Relaxed crystal structures

TlNbWO6 (Imma), relaxed in r2SCAN:
{"group": "Imma", "cell": {"a": 7.285, "b": 7.351, "c": 10.394}, "sites": [["Tl", "4e", 0, 0.25, 0.6651], ["Nb", "4a", 0, 0, 0], ["W", "4c", 0.25, 0.25, 0.25], ["O", "4e", 0, 0.25, 0.3071], ["O", "4e", 0, 0.25, 0.9333], ["O", "16j", 0.1892, 0.067, 0.1282]]}

TlTaWO6 (Imma), relaxed in r2SCAN:
{"group": "Imma", "cell": {"a": 7.284, "b": 7.344, "c": 10.379}, "sites": [["Tl", "4e", 0, 0.25, 0.6635], ["Ta", "4a", 0, 0, 0], ["W", "4c", 0.25, 0.25, 0.25], ["O", "4e", 0, 0.25, 0.3072], ["O", "4e", 0, 0.25, 0.9328], ["O", "16j", 0.1893, 0.0668, 0.128]]}

InNbWO6 (Imma), relaxed in r2SCAN:
{"group": "Imma", "cell": {"a": 7.285, "b": 7.39, "c": 10.41}, "sites": [["In", "4e", 0, 0.25, 0.698], ["Nb", "4a", 0, 0, 0], ["W", "4c", 0.25, 0.25, 0.25], ["O", "4e", 0, 0.25, 0.3068], ["O", "4e", 0, 0.25, 0.9307], ["O", "16j", 0.1865, 0.0678, 0.1288]]}

RbNbWO6 (Imma), relaxed in r2SCAN:
{"group": "Imma", "cell": {"a": 7.293, "b": 7.354, "c": 10.389}, "sites": [["Rb", "4e", 0, 0.25, 0.6337], ["Nb", "4a", 0, 0, 0], ["W", "4c", 0.25, 0.25, 0.25], ["O", "4e", 0, 0.25, 0.3079], ["O", "4e", 0, 0.25, 0.9357], ["O", "16j", 0.1905, 0.0676, 0.1277]]}

BiWAsO6 (Pc), relaxed in r2SCAN:
{"group": "Pc", "cell": {"a": 8.433, "b": 5.446, "c": 5.707, "beta": 109.27}, "sites": [["Bi", "2a", 0.845, 0.2646, 0.398], ["As", "2a", 0.134, 0.2381, 0.9564], ["W", "2a", 0.4881, 0.7511, 0.2834], ["O", "2a", 0.2552, 0.7781, 0.2445], ["O", "2a", 0.9861, -0.0161, 0.2776], ["O", "2a", -0.0001, 0.5203, 0.2775], ["O", "2a", 0.4674, 0.4782, 0.5549], ["O", "2a", 0.507, 0.9835, 0.6099], ["O", "2a", 0.7125, 0.2954, 0.96]]}

PbWO3(TeO3) (Cm), relaxed in r2SCAN:
{"group": "Cm", "cell": {"a": 5.669, "b": 5.512, "c": 8.751, "beta": 106.79}, "sites": [["Pb", "2a", 0, 0, 0], ["W", "2a", 0.3583, 0, 0.6681], ["Te", "2a", 0.5489, 0, 0.3082], ["O", "2a", 0.3209, 0, 0.435], ["O", "2a", 0.5129, 0, 0.8781], ["O", "4b", 0.1507, 0.248, 0.6572], ["O", "4b", 0.3658, 0.2412, 0.1735]]}

TlNbWO6 (R3m), relaxed in r2SCAN:
{"group": "R3m", "cell": {"a": 5.613, "c": 13.869}, "sites": [["Tl", "3a", 0, 0, 0], ["Nb", "3a", 0, 0, 0.2404], ["W", "3a", 0, 0, 0.7451], ["O", "9b", 0.1647, 0.8353, 0.8431], ["O", "9b", 0.1715, 0.8285, 0.3473]]}
